Relaxed structures from a DFT study of these cases:
- the reaction [C3H8Si]H* + RuO4 → [C3H8Si]ORuO2(OH)* at a full inhibitor layer of (dimethylamino)trimethylsilane (bound by SiMe3(NMe2) + H* → SiC3H9* + C2H7N; 0.7 per nm²) on methylated amorphous SiO2 (a model of SiOCH), with 2.8 Si-CH3 and 1.4 OH per nm²
- the reaction C-H* + RuO4 → C-(RuO4·H)* at a full inhibitor layer of (dimethylamino)trimethylsilane (bound by SiMe3(NMe2) + H* → SiC3H9* + C2H7N; 0.7 per nm²) on methylated amorphous SiO2 (a model of SiOCH), with 2.8 Si-CH3 and 1.4 OH per nm²
- RuO4 adsorbed on a full inhibitor layer of (dimethylamino)trimethylsilane (bound by SiMe3(NMe2) + H* → SiC3H9* + C2H7N; 0.7 per nm²) on methylated amorphous SiO2 (a model of SiOCH), with 2.8 Si-CH3 and 1.4 OH per nm²

They can include metastable forms and reference structures, such as a clean host or a free molecule. Learned potentials proposed many of the starting structures, and made any amorphous part.

A slab (C7H28O60RuSi30), relaxed in r2SCAN+rVV10 with the first 34 atoms held:
126
Lattice="12.0481 0 0 -0.1842 12.0409 0 0 0 27.5" pbc="T T F"
H 6.495 8.504 6
H 1.397 2.37 6.221
H 5.891 4.253 6.189
H 11.44 11.547 6.235
O 0.269 11.591 6.618
O 0.771 2.226 6.933
O 8.161 3.645 7.092
H 10.633 4.226 7.212
Si 6.606 3.958 7.436
Si 6.571 8.685 7.449
Si 0.771 0.764 7.654
O 7.192 10.182 7.743
H 2.94 4.14 7.884
Si 9.444 3.98 8.027
O 5.941 2.668 8.148
O 7.549 7.546 8.092
O 5.076 8.57 8.086
O 2.237 0.405 8.21
O 6.488 5.182 8.481
O 9.145 0.083 8.704
O 11.695 0.874 8.784
O 9.067 5.368 8.81
O 3.884 10.753 8.875
O 9.703 2.679 8.951
Si 7.654 6.183 8.968
Si 7.948 10.878 9
Si 3.326 0.06 9.347
Si 10.2 1.178 9.301
Si 4.285 9.267 9.312
O 8.806 9.659 9.647
O 2.968 8.441 9.835
O 6.863 11.426 10.101
O 5.329 9.28 10.562
O 2.308 11.819 10.685
Si 3.019 4.298 9.329
O 3.017 5.894 9.464
O 4.472 1.164 9.661
Si 5.368 2.513 9.672
O 4.386 3.745 9.99
O 1.804 3.6 10.146
O 7.307 6.457 10.518
Si 2.848 7.022 10.576
O 6.527 2.617 10.824
O 10.326 1.091 10.902
Si 9.196 9.482 11.215
O 1.403 6.788 11.281
O 11.721 3.275 11.526
O 10.671 10.034 11.49
O 4.13 7.032 11.584
Si 1.293 3.319 11.659
O 9.017 7.967 11.718
Si 7.091 11.469 11.716
Si 10.458 2.349 11.912
O 9.029 3.165 11.854
Si 4.967 8.399 11.916
Si 7.578 2.407 12.046
Si 7.675 7.086 11.953
Si 2.001 0.297 12.129
O 7.944 0.843 12.066
O 8.166 10.346 12.101
O 1.955 1.93 12.21
O 0.314 11.828 12.333
O 6.405 7.958 12.512
O 1.686 4.573 12.64
Si 1.16 6.12 12.747
O 5.86 11.279 12.745
Si 11.427 10.61 12.793
O 3.977 9.252 12.866
O 8.005 5.969 13.045
O 0.259 9.353 13.3
O 2.732 11.624 13.261
O 10.75 1.837 13.398
O 11.706 6.127 13.363
O 7.095 2.743 13.558
O 1.941 7.175 13.725
H 9.196 3.894 13.768
Si 3.355 10.286 13.949
O 10.416 11.257 13.901
Si 1.141 8.473 14.338
H 7.237 9.167 14.411
Si 5.967 11.239 14.412
Si 10.348 0.725 14.499
O 9.171 4.298 14.645
Si 8.504 5.792 14.59
O 8.811 1.021 14.879
Si 7.401 1.857 14.938
Si 11.307 6.478 14.942
O 2.259 9.507 14.875
O 4.522 10.727 14.947
O 6.26 0.708 14.95
O 9.722 6.823 14.959
C 7.242 10.066 15.025
H 8.255 10.46 15.03
O 0.086 7.842 15.392
H 6.244 5.487 15.48
C 7.111 6.093 15.744
H 6.82 7.144 15.682
O 11.314 0.973 15.752
H 11.415 4.163 15.761
H 6.956 9.778 16.039
H 0.875 5.049 16.074
C 11.832 5.12 16.069
H 2.251 0.187 16.192
H -0.058 10.169 16.425
C 7.237 2.775 16.513
H 6.308 3.346 16.548
H 8.072 3.441 16.706
H 2.031 1.815 16.834
H 7.382 5.892 16.781
C 1.815 0.758 17.014
O 10.085 10.439 16.995
Si 12.035 0.491 17.14
H 11.511 5.33 17.092
H 7.195 2.022 17.304
C 11.477 10.674 17.252
H 2.332 0.466 17.932
O 7.684 11.611 18.062
H 11.841 10.158 18.15
Ru 8.702 10.284 18.242
O 8.259 8.665 18.286
H 11.415 2.5 18.387
C 11.264 1.429 18.545
H 10.188 1.255 18.608
H 10.685 10.878 19.439
H 11.708 1.176 19.511
O 9.794 10.638 19.727

A slab (C7H28O60RuSi30), relaxed in r2SCAN+rVV10 with the first 34 atoms held:
126
Lattice="12.0481 0 0 -0.1842 12.0409 0 0 0 27.5" pbc="T T F"
H 6.495 8.504 6
H 1.397 2.37 6.221
H 5.891 4.253 6.189
H 11.44 11.547 6.235
O 0.269 11.591 6.618
O 0.771 2.226 6.933
O 8.161 3.645 7.092
H 10.633 4.226 7.212
Si 6.606 3.958 7.436
Si 6.571 8.685 7.449
Si 0.771 0.764 7.654
O 7.192 10.182 7.743
H 2.94 4.14 7.884
Si 9.444 3.98 8.027
O 5.941 2.668 8.148
O 7.549 7.546 8.092
O 5.076 8.57 8.086
O 2.237 0.405 8.21
O 6.488 5.182 8.481
O 9.145 0.083 8.704
O 11.695 0.874 8.784
O 9.067 5.368 8.81
O 3.884 10.753 8.875
O 9.703 2.679 8.951
Si 7.654 6.183 8.968
Si 7.948 10.878 9
Si 3.326 0.06 9.347
Si 10.2 1.178 9.301
Si 4.285 9.267 9.312
O 8.806 9.659 9.647
O 2.968 8.441 9.835
O 6.863 11.426 10.101
O 5.329 9.28 10.562
O 2.308 11.819 10.685
Si 3.017 4.297 9.33
O 3.014 5.893 9.465
O 4.473 1.163 9.662
Si 5.367 2.514 9.67
O 4.385 3.745 9.991
O 1.803 3.594 10.146
O 7.306 6.458 10.519
Si 2.849 7.023 10.577
O 6.534 2.623 10.813
O 10.328 1.092 10.903
Si 9.198 9.478 11.214
O 1.406 6.786 11.283
O 11.727 3.268 11.541
O 10.678 10.02 11.484
O 4.134 7.032 11.581
Si 1.3 3.315 11.663
O 9.016 7.963 11.719
Si 7.093 11.47 11.715
Si 10.465 2.342 11.922
O 9.038 3.163 11.862
Si 4.967 8.401 11.917
Si 7.581 2.412 12.037
Si 7.67 7.089 11.956
Si 2.001 0.292 12.132
O 7.943 0.847 12.062
O 8.172 10.349 12.097
O 1.961 1.926 12.213
O 0.314 11.823 12.335
O 6.406 7.966 12.517
O 1.7 4.571 12.638
Si 1.169 6.117 12.749
O 5.859 11.282 12.742
Si 11.429 10.599 12.79
O 3.975 9.252 12.865
O 7.987 5.969 13.051
O 0.264 9.348 13.306
O 2.732 11.62 13.265
O 10.753 1.825 13.411
O 11.717 6.117 13.366
O 7.082 2.755 13.543
O 1.952 7.174 13.723
H 9.206 3.906 13.753
O 10.398 11.244 13.883
Si 3.356 10.283 13.954
Si 1.146 8.465 14.343
Si 5.965 11.252 14.409
Si 10.322 0.704 14.492
O 9.165 4.294 14.638
Si 8.51 5.794 14.588
H 7.067 9.122 14.657
H 8.28 10.394 14.757
O 6.226 0.731 14.939
O 8.78 1.008 14.854
Si 7.382 1.865 14.917
Si 11.315 6.469 14.948
O 9.732 6.828 14.93
O 2.267 9.498 14.881
O 4.528 10.721 14.948
C 7.265 10.124 15.04
O 0.101 7.826 15.398
H 6.254 5.531 15.525
H 11.418 4.144 15.742
O 11.251 0.905 15.782
C 7.149 6.097 15.783
H 6.892 7.158 15.775
H 0.872 5.032 16.076
C 11.829 5.1 16.065
H 7.193 10.098 16.13
H 0.482 10.462 16.437
C 7.243 2.78 16.5
H 6.339 3.387 16.534
H 8.104 3.412 16.701
H 7.45 5.84 16.8
H 2.02 1.147 16.976
O 10.655 9.954 17.002
H 11.496 5.307 17.084
Si 11.707 0.507 17.303
H 7.164 2.029 17.291
C 11.86 10.678 17.279
H 1.068 2.488 17.614
C 1.232 1.41 17.685
O 10.026 7.327 17.952
Ru 9.63 8.943 18.193
H 0.356 10.302 18.155
H 9.437 0.284 18.253
O 8.079 9.588 18.256
H 10.037 1.938 18.39
C 10.321 0.886 18.478
H 1.595 1.192 18.691
H 10.594 0.707 19.521
H 11.151 10.28 19.462
O 10.525 9.586 19.712
